Relaxed point defects in Sb2AsS2 (C2/m)

Each is one defect in a periodic cell, named by the atoms that it adds and removes. Nearby atoms may have rearranged, and its site needn't be the most stable one. Unless it was free, the lattice is the bulk crystal's, which may come from another functional.

One interstitial Cs atom (As10CsS20Sb20, charge +1), loosely relaxed in r2SCAN+rVV10:
51
Lattice="10.8852 0 -0.1349 5.4426 -9.8759 -0.0675 -5.3481 0 -11.3475" pbc="T T T"
S 4.271 -1.609 -10.891
S 4.253 -6.304 -10.795
S 9.491 -7.881 -10.676
Sb 1.885 -5.935 -10.541
Sb 1.894 -1.831 -10.484
S -1.388 -0.024 -10.527
S -1.478 -3.967 -10.4
Sb 6.967 -3.935 -10.445
Sb 7.061 -7.923 -10.294
Sb 1.616 -9.777 -10.211
S 3.329 -3.877 -9.446
S 7.024 -6.056 -8.457
S 6.994 -1.834 -8.486
S 1.821 -7.852 -8.432
S 1.835 -0.056 -8.445
Cs 0.869 -3.955 -7.864
Sb 4.156 -7.93 -7.572
Sb 9.305 -6.128 -7.602
Sb 4.192 -0.019 -7.551
Sb -1.617 -1.825 -7.498
Sb 4.695 -3.982 -7.334
As 9.175 -3.97 -5.917
As 3.78 -9.832 -5.692
As 9.23 -8.002 -5.746
As 3.877 -6.002 -5.72
As 3.875 -1.964 -5.736
As 12.268 -9.844 -5.522
As 6.837 -7.964 -5.442
As 1.438 -6.004 -5.442
As 6.855 -4.003 -5.386
As 1.468 -1.926 -5.438
Sb 12.12 -7.876 -3.7
Sb 1.252 -3.966 -3.685
Sb 6.688 -5.991 -3.578
Sb 6.648 -1.964 -3.641
Sb 1.19 -0.054 -3.56
S 9.117 -1.98 -3.189
S 3.666 -7.656 -3.099
S 9.15 -5.918 -3.145
S 3.651 -3.953 -3.001
S 3.583 -0.208 -3.008
Sb 9.458 -3.908 -1.522
Sb 14.938 -9.685 -1.369
Sb 9.499 -8.027 -1.273
Sb 3.952 -5.855 -1.155
S 12.474 -9.847 -1.116
S 7.05 -3.971 -1.072
Sb 3.944 -2 -1.13
S 7.038 -7.864 -1.032
S 12.412 -5.878 -0.953
S 1.523 -2.023 -0.808

One interstitial Cs atom (As10CsS20Sb20, charge -1), loosely relaxed in r2SCAN+rVV10:
51
Lattice="10.8852 0 -0.1349 5.4426 -9.8759 -0.0675 -5.3481 0 -11.3475" pbc="T T T"
S 4.258 -9.476 -10.906
S 4.133 -5.915 -10.755
Sb 7.158 -3.97 -10.783
S 9.466 -7.908 -10.68
S -1.288 -4.321 -10.677
Sb 1.449 -5.893 -10.578
S 3.922 -2 -10.465
Sb 1.886 -9.669 -10.431
Sb 6.965 -7.712 -10.428
Sb 1.485 -1.905 -10.356
S -2.198 -1.852 -9.409
S 6.945 -9.772 -8.562
S 7.143 -5.874 -8.552
S 1.745 -8.086 -8.452
S 1.405 -3.973 -8.465
Cs 6.281 -2.078 -7.912
Sb 9.493 -5.937 -7.75
Sb 9.221 -9.764 -7.697
Sb 3.685 -4.121 -7.699
Sb 4.105 -7.947 -7.618
Sb -0.811 -1.985 -7.331
As 9.195 -7.854 -5.858
As 9.276 -4.033 -5.859
As 3.665 -2.019 -5.926
As 3.853 -9.858 -5.759
As 3.744 -5.989 -5.814
As 12.329 -9.837 -5.581
As 6.807 -7.865 -5.472
As 6.847 -4.062 -5.481
As 1.375 -6.009 -5.401
As 1.349 -2.062 -5.364
Sb 6.725 -1.996 -3.754
Sb 12.166 -7.95 -3.693
Sb 6.723 -5.931 -3.575
Sb 1.228 -0.007 -3.625
Sb 1.294 -4.041 -3.518
S 9.183 -5.67 -3.194
S 3.761 -3.923 -3.167
S 3.682 -0.052 -3.193
S 3.68 -8.094 -3.055
S 9.113 -1.973 -3.11
Sb 3.998 -1.968 -1.55
Sb 9.61 -7.647 -1.282
Sb 9.398 -0.037 -1.283
Sb 9.477 -3.969 -1.18
S 7.085 -7.753 -1.093
S 12.417 -5.885 -1.1
S 1.589 -2.052 -1.114
Sb 4.202 -6.084 -1.011
S 6.976 -0.012 -0.958
S 6.964 -3.979 -0.941

One interstitial Cs atom (As10CsS20Sb20, atomic moments summing to 0.5 μB), loosely relaxed in r2SCAN+rVV10:
51
Lattice="10.8852 0 -0.1349 5.4426 -9.8759 -0.0675 -5.3481 0 -11.3475" pbc="T T T"
Sb 1.263 -2.186 -11.156
S 3.941 -2.156 -10.919
Sb 1.36 -9.84 -10.582
S -1.486 -3.924 -10.579
S -1.628 -0.08 -10.601
S 9.197 -8.165 -10.47
S 4.025 -6.027 -10.541
Sb 6.789 -7.576 -10.356
Sb 6.973 -3.811 -10.444
Sb 1.585 -5.887 -10.161
S 1.243 -7.96 -8.711
S 7.254 -5.773 -8.594
S 7.252 -2.016 -8.601
S 5.97 -8.86 -8.401
Cs 2.659 -0.938 -8.392
S 1.939 -4.186 -8.299
Sb 9.691 -5.963 -7.934
Sb 3.85 -7.773 -7.782
Sb -1.235 -1.998 -7.768
Sb 4.363 -4.083 -7.524
Sb 5.338 -0.024 -6.951
As 4.036 -9.853 -6.068
As 9.535 -3.981 -6.064
As 9.625 -7.739 -5.86
As 7.231 -8.04 -5.682
As 4.153 -6.017 -5.671
As 7.133 -4.061 -5.656
As 4.254 -2.166 -5.552
As 1.714 -5.964 -5.51
As 1.796 -2.04 -5.403
As 7.258 -0.048 -5.186
Sb 6.854 -6.072 -3.885
Sb 12.228 -7.758 -3.698
Sb 6.79 -2.267 -3.676
Sb 1.454 -0.017 -3.687
Sb 1.437 -4.015 -3.63
S 9.285 -2.029 -3.163
S 9.228 -6.03 -3.119
S 3.747 -7.948 -2.969
S 3.887 -4.07 -3.019
S 3.836 -0.018 -3.021
Sb 9.589 -3.911 -1.427
S 12.45 -5.817 -1.264
S 7.043 -4.061 -1.322
Sb 9.398 -7.883 -1.161
Sb 3.979 -5.949 -1.184
Sb 3.894 -1.962 -1.179
S 6.914 -0.143 -1.185
Sb 9.402 -0.073 -1.168
S 1.377 -2.046 -1.074
S 6.94 -7.898 -1.015
